Relaxed structures from a DFT study of a Si dangling bond (backed by two O and one Ge) near the interface of SiO2 on Ge(001)

They can include metastable forms and reference structures, such as a clean host or a free molecule. Learned potentials proposed many of the starting structures, and made any amorphous part.

A reaction's end (Ge96H5O71Si30, charge +1), relaxed in r2SCAN:
202
Lattice="11.3532 0 0 0 11.3532 0 -0.0758 -0.4005 28.642" pbc="T T T"
O 0.105 5.61 0.281
O 6.326 10.621 0.405
Ge 9.658 10.089 0.685
Ge 6.832 6.838 0.824
Ge 10.337 4.361 0.864
Ge 3.613 3.674 0.973
Ge 6.888 1.068 1.069
Ge 1.97 1.827 1.069
Ge 1.17 6.777 1.085
Ge 4.635 9.879 1.055
Ge 8.508 5.524 2.082
Ge 11.136 8.53 2.089
Ge 0.075 2.735 2.335
Ge 5.437 2.669 2.263
Ge 2.966 11.31 2.293
Ge 2.722 5.453 2.411
Ge 8.572 -0.025 2.465
Ge 5.626 8.202 2.468
Ge 7.058 4.105 3.549
Ge 1.363 9.828 3.544
Ge 9.831 7.024 3.599
Ge 9.975 1.399 3.798
Ge 4.131 6.87 3.814
Ge 7.093 9.779 3.756
Ge 4.251 1.273 3.876
Ge 1.342 4.126 3.887
Ge 8.453 2.772 5.114
Ge 5.662 5.478 5.109
Ge 11.238 5.622 5.124
Ge 2.705 8.393 5.091
Ge 0.026 11.233 5.107
Ge 2.793 2.696 5.238
Ge 8.491 8.362 5.153
Ge 5.671 11.182 5.202
Ge 7.047 6.938 6.539
Ge 4.165 9.779 6.539
Ge 9.935 9.798 6.532
Ge 1.376 1.272 6.606
Ge 7.087 1.299 6.562
Ge 4.25 4.11 6.593
Ge 9.842 4.194 6.554
Ge 1.329 6.99 6.569
Ge 11.284 2.739 7.938
Ge 5.602 8.354 7.93
Ge 8.505 11.218 7.948
Ge 5.652 2.689 8.007
Ge 2.794 5.555 7.952
Ge 8.448 5.566 8.008
Ge 11.3 8.398 8.016
Ge 2.788 11.204 7.998
Ge 7.034 9.789 9.337
Ge 4.215 1.263 9.409
Ge 9.892 1.31 9.358
Ge 1.375 4.124 9.377
Ge 7.055 4.129 9.423
Ge 4.207 6.963 9.384
Ge 9.871 6.972 9.432
Ge 1.366 9.815 9.431
Ge 11.29 -0.077 10.801
Ge 2.786 2.687 10.809
Ge 8.48 2.685 10.8
Ge 5.615 5.546 10.814
Ge 11.318 5.535 10.813
Ge 2.809 8.387 10.802
Ge 8.424 8.404 10.812
Ge 5.635 11.185 10.8
Ge 7.058 1.254 12.202
Ge 4.219 4.1 12.218
Ge 9.915 4.071 12.219
Ge 1.395 6.981 12.202
Ge 9.829 9.882 12.186
Ge 1.359 1.29 12.265
Ge 7.008 6.982 12.25
Ge 4.215 9.786 12.252
Ge 11.296 8.483 13.503
Ge 5.658 2.655 13.611
Ge 2.815 5.534 13.607
Ge 8.463 5.503 13.555
Ge 2.758 -0.173 13.66
Ge 8.42 -0.121 13.707
Ge 11.305 2.683 13.728
Ge 5.588 8.382 13.733
Ge 9.916 6.983 14.816
Ge 4.175 1.274 15.019
Ge 7.101 4.07 15.004
Ge 1.349 4.217 15.078
Ge 4.149 6.948 15.136
Ge 1.359 9.743 15.095
Ge 9.856 1.257 15.169
Ge 6.999 9.805 15.171
Ge 0.367 6.174 16.216
Ge 3.056 3.003 16.307
Ge 8.7 8.444 16.302
Ge 8.808 3.054 16.434
Ge 5.521 5.31 16.359
Ge 2.229 7.845 16.369
Ge 5.53 -0.08 16.514
Ge 11.034 10.885 16.488
H 9.902 4.108 16.586
O 10.02 9.479 16.824
O 4.269 4.169 16.865
O 6.541 1.089 17.372
O 6.467 5.679 17.832
O 10.823 6.014 17.752
O 8.27 7.661 17.819
H 2.508 8.201 17.825
O 4.57 10.425 17.764
O 2.47 2.353 17.855
O 8.372 2.721 18.125
O 5.693 8.081 18.114
O -0.021 -0.041 18.186
Si 6.927 7.088 18.499
Si 7.012 2.003 18.626
O 1.181 4.453 18.788
Si 5.143 9.392 18.88
O 5.911 3.096 19.031
Si 2.245 3.3 19.145
Si 0.094 5.576 19.178
O 8.923 10.667 19.218
Si 10.525 10.756 19.483
O 3.573 4.083 19.598
O 6.386 10.024 19.671
O 0.774 6.886 19.851
O 4.011 8.91 19.908
O 10.96 9.259 19.911
O 7.231 1.13 19.961
O 10.328 4.955 20.148
O 7.229 7.048 20.113
Si 7.619 10.931 20.131
Si 5.046 3.82 20.16
O 1.762 2.393 20.394
O 5.574 5.259 20.612
O 10.819 0.429 20.698
Si 0.443 8.192 20.75
O 9.506 2.661 21.227
O 1.809 8.908 21.25
Si 6.866 5.942 21.258
Si 3.349 8.43 21.291
Si 9.539 4.273 21.372
O 8.04 4.846 21.381
O 3.337 6.808 21.446
O 4.984 2.96 21.532
O 7.908 10.619 21.682
O 1.685 4.564 21.83
Si 10.424 1.473 21.855
Si 1.638 2.916 21.926
O 11.046 7.659 22.094
O 0.346 2.191 22.531
Si 2.672 5.719 22.454
O 4.134 9.141 22.513
O 10.286 4.611 22.777
O 6.511 6.481 22.767
O 2.842 2.489 22.907
Si 4.235 3.309 22.927
O 9.681 0.656 23.04
Si 8.198 0.032 23.073
O 3.889 4.885 23.145
O 7.186 1.272 23.298
O 4.821 0.205 23.475
O 1.771 6.591 23.48
Si 0.364 7.404 23.55
Si 4.306 10.068 23.82
Si 5.814 1.29 24.136
O 5.171 2.769 24.111
Si 9.911 5.173 24.238
O 8.327 5.392 24.245
O 0.624 8.846 24.218
O 7.97 10.303 24.246
Si 7.04 6.337 24.31
O 10.695 6.564 24.471
O 2.88 10.24 24.547
O 7.473 7.796 24.842
O 5.446 9.425 24.784
Si 7.03 9.317 25.101
Si 1.633 9.523 25.26
O 10.229 4.165 25.471
O 6.106 5.647 25.478
O 6.124 0.965 25.705
O 8.33 2.412 26.053
O 2.251 8.367 26.223
O 0.786 10.571 26.163
Si 9.208 3.661 26.618
Si 6.911 1.963 26.703
H 10.383 7.713 26.682
O 7.318 9.711 26.653
O 6.028 3.319 26.896
Si 6.513 4.877 26.864
O 8.146 4.85 27.032
H 10.357 7.537 27.405
Si 2.482 8.397 27.809
Si 0.717 10.809 27.759
O 9.941 3.162 27.967
O 1.47 0.852 28.078
O 7.241 1.232 28.109
O 4.013 8.847 28.143
H 3.851 3.642 28.177
O 5.871 5.533 28.215
Si 7.467 9.313 28.185
O 2.161 6.958 28.436
O 7.294 7.744 28.386
O 10.586 10.839 28.393
O 1.499 9.539 28.464

A reaction's end (Ge96H5O71Si30, charge +1), relaxed in r2SCAN:
202
Lattice="11.3532 0 0 0 11.3532 0 -0.0758 -0.4005 28.642" pbc="T T T"
O 8.216 7.919 0.031
O 11.337 5.734 0.362
Ge 9.576 10.461 0.37
O 5.685 11.206 0.387
Ge 6.976 6.9 0.805
Ge 10.289 4.389 0.864
Ge 3.672 3.694 1.035
Ge 4.505 10.063 1.036
Ge 6.672 1.161 1.06
Ge 2.02 1.864 1.084
Ge 1.207 6.73 1.153
H 10.546 9.263 1.238
Ge 8.441 5.453 2.146
Ge 8.419 0.009 2.318
Ge 0.079 2.764 2.284
Ge 5.65 8.342 2.295
Ge 2.88 -0.03 2.365
Ge 5.456 2.754 2.384
Ge -0.007 8.395 2.424
Ge 2.764 5.438 2.453
Ge 9.94 1.368 3.677
Ge 7.036 4.124 3.673
Ge 4.213 6.954 3.722
Ge 9.779 6.951 3.665
Ge 7.099 9.77 3.704
Ge 1.401 9.912 3.726
Ge 4.235 1.284 3.899
Ge 1.341 4.115 3.894
Ge 8.47 2.732 5.111
Ge 5.652 5.553 5.134
Ge 2.781 8.394 5.12
Ge 11.302 11.279 5.146
Ge 11.251 5.598 5.161
Ge 8.47 8.378 5.159
Ge 5.692 11.189 5.181
Ge 2.787 2.699 5.265
Ge 1.348 1.298 6.624
Ge 7.088 1.295 6.569
Ge 4.236 4.149 6.592
Ge 9.844 4.167 6.566
Ge 1.352 6.999 6.568
Ge 7.038 6.974 6.571
Ge 4.205 9.8 6.561
Ge 9.903 9.813 6.553
Ge 5.649 2.712 7.991
Ge 11.283 2.753 7.978
Ge 2.789 5.568 7.977
Ge 8.447 5.568 8.002
Ge 5.612 8.38 7.972
Ge 11.306 8.414 8.005
Ge 2.782 11.218 7.991
Ge 8.486 11.225 7.98
Ge 4.209 1.285 9.398
Ge 9.888 1.318 9.378
Ge 1.37 4.145 9.405
Ge 7.052 4.138 9.419
Ge 4.206 6.978 9.4
Ge 9.875 6.983 9.422
Ge 1.367 9.828 9.43
Ge 7.031 9.806 9.378
Ge 5.62 -0.144 10.81
Ge 11.295 -0.066 10.811
Ge 2.785 2.699 10.817
Ge 8.474 2.7 10.807
Ge 5.617 5.552 10.815
Ge 11.311 5.56 10.828
Ge 2.805 8.406 10.807
Ge 8.435 8.413 10.821
Ge 7.056 1.265 12.204
Ge 4.221 4.109 12.221
Ge 9.904 4.092 12.226
Ge 1.393 7.006 12.209
Ge 7.011 6.987 12.245
Ge 9.833 9.898 12.199
Ge 1.362 1.303 12.278
Ge 4.2 9.811 12.261
Ge 11.309 8.517 13.516
Ge 5.66 2.66 13.611
Ge 2.811 5.546 13.598
Ge 8.455 5.519 13.57
Ge 2.758 -0.15 13.693
Ge 8.415 -0.103 13.715
Ge 11.298 2.702 13.726
Ge 5.582 8.388 13.71
Ge 9.93 7.004 14.805
Ge 4.197 1.291 15.047
Ge 7.083 4.077 15.007
Ge 1.35 4.229 15.069
Ge 4.141 6.966 15.117
Ge 1.349 9.78 15.135
Ge 6.986 9.798 15.15
Ge 9.846 1.293 15.178
Ge 0.38 6.193 16.199
Ge 3.053 3.022 16.309
Ge 5.489 5.316 16.337
Ge 8.711 8.471 16.271
Ge 2.234 7.864 16.367
Ge 5.544 -0.103 16.527
Ge 8.79 3.084 16.452
Ge 11.014 10.94 16.524
H 9.867 4.155 16.61
O 9.975 9.55 16.833
O 4.217 4.222 16.915
O 6.658 0.983 17.369
O 10.845 6.05 17.741
O 2.433 2.325 17.826
O 6.493 5.698 17.761
O 8.298 7.667 17.777
H 2.525 8.183 17.829
O 4.589 10.443 17.809
O 8.357 2.736 18.143
O 5.729 8.114 18.095
O 11.251 0.028 18.232
Si 6.952 7.097 18.444
Si 7.033 1.94 18.623
O 1.266 4.513 18.703
Si 5.156 9.386 18.91
O 5.839 2.955 18.973
Si 2.185 3.259 19.119
Si 0.132 5.571 19.145
O 8.915 10.576 19.351
Si 10.521 10.732 19.534
O 3.533 3.887 19.718
O 11.049 9.237 19.842
O 6.361 10.011 19.762
O 0.796 6.852 19.88
O 4.016 8.852 19.905
O 7.266 1.109 19.982
Si 5.061 3.729 20.136
O 10.377 4.863 20.065
O 7.261 7.022 20.051
Si 7.603 10.906 20.226
O 1.519 2.414 20.325
O 5.585 5.216 20.39
Si 0.472 8.18 20.745
O 10.825 0.33 20.806
Si 6.863 5.853 21.111
O 9.537 2.599 21.209
O 8.049 4.768 21.233
Si 9.556 4.214 21.286
Si 3.374 8.392 21.306
O 1.834 8.876 21.283
O 3.351 6.77 21.462
O 5.163 3.009 21.587
O 1.641 4.549 21.833
O 7.835 10.647 21.798
Si 10.429 1.433 21.911
Si 1.588 2.901 21.875
O 11.023 7.69 22.075
Si 2.638 5.695 22.456
O 4.178 9.114 22.514
O 0.352 2.159 22.585
O 6.441 6.321 22.615
O 2.889 2.424 22.691
O 10.291 4.607 22.682
Si 4.243 3.283 22.895
O 9.644 0.679 23.114
O 3.836 4.839 23.149
Si 8.155 0.072 23.178
O 7.15 1.314 23.417
O 1.734 6.595 23.461
Si 0.324 7.409 23.535
O 4.838 0.151 23.579
Si 4.318 10.003 23.854
Si 9.896 5.139 24.146
O 8.304 5.308 24.118
Si 7.04 6.285 24.124
Si 5.768 1.29 24.245
O 5.055 2.732 24.162
O 0.558 8.845 24.234
O 10.641 6.545 24.42
O 7.527 7.786 24.447
O 7.927 10.369 24.387
O 2.871 10.15 24.539
O 5.441 9.336 24.826
Si 7.035 9.195 25.042
Si 1.591 9.511 25.261
O 10.229 4.132 25.377
O 6.13 5.731 25.372
O 6.07 1.041 25.828
O 8.297 2.462 26.07
O 0.8 10.636 26.138
O 2.137 8.35 26.254
Si 9.217 3.706 26.565
H 9.625 7.905 26.605
O 7.377 9.157 26.642
Si 6.88 2.078 26.771
Si 6.562 5.013 26.778
O 6.036 3.477 26.9
O 8.196 4.949 26.92
Si 8.585 8.486 27.474
Si 0.796 10.926 27.728
Si 2.373 8.423 27.84
O 9.969 3.258 27.92
O 1.705 0.865 28.053
O 5.996 5.849 28.058
O 7.241 1.457 28.213
O 3.869 8.921 28.173
H 3.957 3.676 28.253
O 10.698 -0.145 28.412
O 2.073 6.976 28.459
O 1.34 9.552 28.453

A reaction's end (Ge96H5O71Si30, charge +1), relaxed in r2SCAN:
202
Lattice="11.3532 0 0 0 11.3532 0 -0.0758 -0.4005 28.642" pbc="T T T"
O 0.104 5.612 0.281
O 6.33 10.62 0.405
Ge 9.661 10.087 0.685
Ge 6.834 6.836 0.824
Ge 10.339 4.36 0.865
Ge 3.616 3.674 0.973
Ge 6.891 1.067 1.068
Ge 1.973 1.827 1.068
Ge 1.172 6.777 1.085
Ge 4.638 9.878 1.055
Ge 8.51 5.523 2.082
Ge 11.138 8.53 2.09
Ge 0.078 2.735 2.335
Ge 5.44 2.668 2.263
Ge 2.969 11.309 2.292
Ge 2.724 5.452 2.411
Ge 8.575 -0.026 2.465
Ge 5.629 8.202 2.468
Ge 7.061 4.104 3.549
Ge 1.366 9.827 3.545
Ge 9.833 7.023 3.599
Ge 9.978 1.398 3.798
Ge 4.133 6.869 3.814
Ge 7.096 9.778 3.756
Ge 4.253 1.272 3.876
Ge 1.344 4.125 3.887
Ge 8.455 2.771 5.114
Ge 5.665 5.477 5.109
Ge 11.24 5.621 5.124
Ge 2.708 8.392 5.091
Ge 0.029 11.232 5.107
Ge 2.796 2.696 5.238
Ge 8.494 8.362 5.153
Ge 5.673 11.181 5.202
Ge 7.049 6.938 6.539
Ge 4.167 9.778 6.539
Ge 9.938 9.798 6.532
Ge 1.378 1.271 6.605
Ge 7.089 1.298 6.562
Ge 4.253 4.11 6.593
Ge 9.845 4.193 6.554
Ge 1.332 6.989 6.569
Ge 11.286 2.738 7.938
Ge 5.605 8.354 7.93
Ge 8.508 11.217 7.948
Ge 5.655 2.688 8.007
Ge 2.797 5.554 7.952
Ge 8.45 5.565 8.008
Ge 11.303 8.397 8.015
Ge 2.791 11.203 7.998
Ge 7.037 9.788 9.337
Ge 4.218 1.262 9.408
Ge 9.895 1.309 9.358
Ge 1.378 4.123 9.377
Ge 7.057 4.128 9.423
Ge 4.21 6.962 9.384
Ge 9.873 6.971 9.432
Ge 1.369 9.814 9.431
Ge 11.293 -0.078 10.8
Ge 2.788 2.687 10.809
Ge 8.483 2.684 10.799
Ge 5.618 5.546 10.814
Ge 11.321 5.534 10.813
Ge 2.811 8.386 10.801
Ge 8.427 8.403 10.812
Ge 5.637 11.184 10.8
Ge 7.061 1.253 12.202
Ge 4.222 4.099 12.217
Ge 9.917 4.07 12.218
Ge 1.398 6.98 12.202
Ge 7.011 6.981 12.25
Ge 9.832 9.881 12.186
Ge 1.362 1.289 12.264
Ge 4.218 9.785 12.252
Ge 11.299 8.483 13.502
Ge 5.661 2.654 13.611
Ge 2.818 5.533 13.607
Ge 8.466 5.502 13.555
Ge 2.761 -0.174 13.66
Ge 8.423 -0.122 13.706
Ge 11.308 2.683 13.727
Ge 5.59 8.382 13.732
Ge 9.92 6.982 14.815
Ge 4.179 1.273 15.019
Ge 7.105 4.069 15.004
Ge 1.352 4.216 15.078
Ge 4.152 6.947 15.135
Ge 1.362 9.742 15.095
Ge 9.859 1.256 15.168
Ge 7.002 9.803 15.171
Ge 0.37 6.173 16.216
Ge 3.059 3.003 16.307
Ge 8.703 8.443 16.301
Ge 8.811 3.053 16.433
Ge 5.525 5.309 16.359
Ge 2.232 7.844 16.369
Ge 5.533 -0.081 16.514
Ge 11.037 10.884 16.487
H 9.905 4.108 16.586
O 10.023 9.478 16.823
O 4.272 4.168 16.864
O 6.544 1.087 17.372
O 6.47 5.678 17.832
O 10.826 6.012 17.752
O 8.273 7.66 17.819
H 2.511 8.201 17.825
O 4.573 10.424 17.764
O 2.474 2.352 17.854
O 8.376 2.719 18.125
O 5.696 8.081 18.113
O -0.018 -0.041 18.186
Si 6.931 7.088 18.498
Si 7.016 2.001 18.626
O 1.185 4.452 18.786
Si 5.147 9.391 18.88
O 5.914 3.094 19.03
Si 2.248 3.299 19.145
Si 0.098 5.574 19.177
O 8.926 10.665 19.219
Si 10.528 10.755 19.483
O 3.577 4.081 19.598
O 6.39 10.023 19.67
O 0.778 6.885 19.851
O 4.015 8.909 19.907
O 10.964 9.258 19.91
O 7.235 1.129 19.961
O 10.333 4.953 20.148
O 7.232 7.047 20.112
Si 7.622 10.929 20.132
Si 5.049 3.819 20.16
O 1.764 2.392 20.393
O 5.578 5.257 20.611
O 10.823 0.427 20.697
Si 0.448 8.191 20.749
O 9.509 2.659 21.227
O 1.813 8.907 21.249
Si 6.869 5.94 21.257
Si 3.353 8.428 21.291
Si 9.543 4.271 21.372
O 8.044 4.846 21.379
O 3.341 6.807 21.446
O 4.988 2.959 21.533
O 7.911 10.618 21.683
O 1.688 4.563 21.83
Si 10.428 1.472 21.854
Si 1.641 2.914 21.925
O 11.05 7.659 22.093
O 0.349 2.19 22.531
Si 2.675 5.718 22.454
O 4.138 9.14 22.513
O 10.289 4.609 22.777
O 6.514 6.479 22.766
O 2.845 2.487 22.905
Si 4.238 3.307 22.927
O 9.684 0.654 23.04
Si 8.202 0.03 23.073
O 3.892 4.883 23.145
O 7.189 1.271 23.299
O 4.824 0.204 23.475
O 1.775 6.59 23.48
Si 0.367 7.403 23.549
Si 4.31 10.066 23.82
Si 5.817 1.289 24.136
O 5.174 2.767 24.111
Si 9.914 5.172 24.237
O 8.329 5.389 24.245
O 0.627 8.845 24.218
O 7.974 10.302 24.246
Si 7.043 6.335 24.309
O 10.697 6.563 24.469
O 2.883 10.238 24.547
O 7.476 7.795 24.841
O 5.449 9.423 24.784
Si 7.033 9.315 25.101
Si 1.636 9.521 25.259
O 10.233 4.165 25.472
O 6.109 5.646 25.478
O 6.127 0.964 25.705
O 8.333 2.411 26.053
O 2.255 8.366 26.223
O 0.788 10.569 26.162
Si 9.211 3.661 26.618
Si 6.915 1.962 26.703
H 10.365 7.757 26.704
O 7.322 9.708 26.653
O 6.031 3.318 26.896
Si 6.516 4.876 26.864
O 8.149 4.849 27.033
H 10.38 7.469 27.39
Si 2.486 8.397 27.809
Si 0.72 10.809 27.758
O 9.944 3.161 27.967
O 1.471 0.852 28.078
O 7.245 1.231 28.109
O 4.017 8.844 28.144
H 3.854 3.641 28.177
O 5.873 5.532 28.215
Si 7.47 9.311 28.185
O 2.162 6.958 28.435
O 7.298 7.742 28.386
O 10.589 10.835 28.391
O 1.504 9.54 28.463

A reaction's end (Ge96H5O71Si30, charge +1), relaxed in HSE06:
202
Lattice="11.3532 0 0 0 11.3532 0 -0.0758 -0.4005 28.642" pbc="T T T"
O 8.188 7.945 0.032
O 11.315 5.741 0.385
Ge 9.581 10.459 0.372
O 5.672 11.201 0.403
Ge 6.974 6.904 0.801
Ge 10.283 4.39 0.873
Ge 3.67 3.685 1.037
Ge 4.502 10.055 1.048
Ge 6.661 1.155 1.057
Ge 2.013 1.861 1.086
Ge 1.204 6.727 1.143
H 10.549 9.245 1.248
Ge 8.435 5.456 2.147
Ge 8.414 0.008 2.316
Ge 0.076 2.764 2.288
Ge 5.649 8.335 2.304
Ge 5.45 2.746 2.39
Ge 2.762 5.436 2.445
Ge -0.005 8.386 2.43
Ge 2.872 11.318 2.365
Ge 9.934 1.368 3.676
Ge 7.03 4.123 3.671
Ge 4.206 6.949 3.724
Ge 9.772 6.947 3.668
Ge 7.097 9.767 3.705
Ge 1.397 9.911 3.731
Ge 4.226 1.278 3.902
Ge 1.339 4.117 3.893
Ge 8.463 2.731 5.108
Ge 5.644 5.548 5.133
Ge 2.775 8.392 5.12
Ge 11.293 11.277 5.145
Ge 11.244 5.596 5.16
Ge 8.467 8.376 5.161
Ge 5.687 11.184 5.181
Ge 2.781 2.698 5.263
Ge 1.341 1.295 6.622
Ge 7.082 1.293 6.566
Ge 4.231 4.145 6.591
Ge 9.839 4.162 6.564
Ge 1.345 6.996 6.567
Ge 7.032 6.97 6.568
Ge 4.2 9.794 6.56
Ge 9.897 9.81 6.554
Ge 5.643 2.707 7.988
Ge 11.275 2.749 7.975
Ge 2.781 5.563 7.973
Ge 8.44 5.564 7.999
Ge 5.606 8.374 7.971
Ge 11.3 8.409 8.003
Ge 2.775 11.212 7.986
Ge 8.478 11.222 7.978
Ge 4.202 1.279 9.393
Ge 9.88 1.313 9.377
Ge 1.363 4.139 9.4
Ge 7.045 4.133 9.417
Ge 4.198 6.971 9.397
Ge 9.867 6.978 9.418
Ge 1.359 9.824 9.428
Ge 7.023 9.802 9.375
Ge 5.609 -0.15 10.807
Ge 11.286 -0.073 10.808
Ge 2.776 2.691 10.811
Ge 8.465 2.694 10.804
Ge 5.608 5.545 10.812
Ge 11.302 5.553 10.822
Ge 2.796 8.399 10.802
Ge 8.427 8.408 10.815
Ge 7.047 1.259 12.202
Ge 4.211 4.098 12.215
Ge 9.897 4.086 12.22
Ge 1.384 6.996 12.203
Ge 7.002 6.984 12.238
Ge 9.823 9.89 12.194
Ge 1.353 1.297 12.273
Ge 4.187 9.805 12.256
Ge 11.299 8.503 13.508
Ge 5.645 2.65 13.608
Ge 2.8 5.535 13.59
Ge 8.446 5.513 13.561
Ge 2.744 -0.16 13.688
Ge 8.406 -0.112 13.71
Ge 11.288 2.694 13.72
Ge 5.57 8.382 13.7
Ge 9.921 6.993 14.802
Ge 4.182 1.277 15.045
Ge 7.074 4.072 14.994
Ge 1.34 4.217 15.065
Ge 4.133 6.954 15.102
Ge 1.333 9.766 15.125
Ge 6.972 9.791 15.14
Ge 9.843 1.282 15.169
Ge 0.372 6.179 16.196
Ge 3.039 3.009 16.31
Ge 5.478 5.307 16.327
Ge 8.694 8.462 16.26
Ge 8.781 3.075 16.433
Ge 2.227 7.851 16.351
Ge 5.536 -0.109 16.528
Ge 11.002 10.922 16.518
H 9.863 4.146 16.581
O 9.934 9.562 16.816
O 4.215 4.203 16.878
O 6.638 0.989 17.359
O 10.855 6.035 17.743
O 8.273 7.642 17.75
O 2.429 2.332 17.834
O 6.46 5.694 17.757
H 2.524 8.173 17.813
O 4.6 10.434 17.814
O 8.343 2.733 18.118
O 5.72 8.105 18.112
O 11.262 -0.003 18.221
Si 6.939 7.082 18.44
Si 7.028 1.937 18.611
O 1.252 4.498 18.728
Si 5.163 9.385 18.918
O 5.841 2.947 18.984
Si 2.201 3.265 19.129
Si 0.131 5.572 19.152
O 8.933 10.578 19.359
Si 10.536 10.731 19.535
O 3.549 3.927 19.681
O 6.38 10.005 19.753
O 0.794 6.858 19.876
O 4.028 8.866 19.923
O 11.052 9.241 19.869
O 7.275 1.102 19.962
O 7.269 7.002 20.041
Si 5.059 3.727 20.137
O 10.38 4.882 20.085
Si 7.614 10.905 20.218
O 1.587 2.409 20.353
O 5.607 5.197 20.418
O 10.847 0.35 20.787
Si 0.483 8.178 20.754
Si 6.882 5.85 21.119
O 9.555 2.609 21.211
Si 9.57 4.221 21.303
O 8.066 4.771 21.256
Si 3.383 8.399 21.319
O 1.845 8.875 21.282
O 3.362 6.779 21.482
O 5.114 2.99 21.578
O 1.67 4.548 21.847
O 7.837 10.653 21.791
Si 10.444 1.437 21.901
Si 1.61 2.902 21.898
O 11.049 7.683 22.088
Si 2.657 5.698 22.472
O 4.178 9.125 22.527
O 0.361 2.162 22.581
O 6.468 6.333 22.619
O 10.301 4.605 22.702
O 2.881 2.433 22.759
Si 4.243 3.285 22.91
O 9.658 0.672 23.093
Si 8.169 0.07 23.167
O 3.855 4.844 23.161
O 7.167 1.309 23.418
O 1.751 6.59 23.477
Si 0.346 7.407 23.547
O 4.846 0.166 23.577
Si 4.328 10.021 23.858
O 8.323 5.329 24.133
Si 7.054 6.295 24.131
Si 5.785 1.295 24.241
O 5.088 2.743 24.155
Si 9.911 5.144 24.162
O 0.583 8.844 24.237
O 10.666 6.544 24.432
O 7.946 10.366 24.372
O 7.526 7.795 24.46
O 2.884 10.172 24.546
O 5.455 9.36 24.825
Si 7.046 9.21 25.041
Si 1.609 9.523 25.261
O 10.231 4.137 25.393
O 6.143 5.735 25.374
O 6.079 1.048 25.823
O 8.3 2.463 26.084
O 0.808 10.641 26.134
O 2.162 8.368 26.25
Si 9.217 3.708 26.575
H 9.617 7.891 26.613
O 7.397 9.188 26.637
Si 6.879 2.083 26.772
Si 6.565 5.013 26.777
O 6.035 3.48 26.893
O 8.195 4.946 26.927
Si 8.584 8.493 27.474
Si 0.801 10.928 27.722
Si 2.374 8.421 27.837
O 9.961 3.263 27.933
O 1.694 0.872 28.056
O 6.001 5.838 28.063
O 7.216 1.463 28.215
O 3.868 8.887 28.203
H 3.958 3.663 28.252
O 10.701 -0.163 28.403
O 2.035 6.977 28.434
O 1.354 9.561 28.445
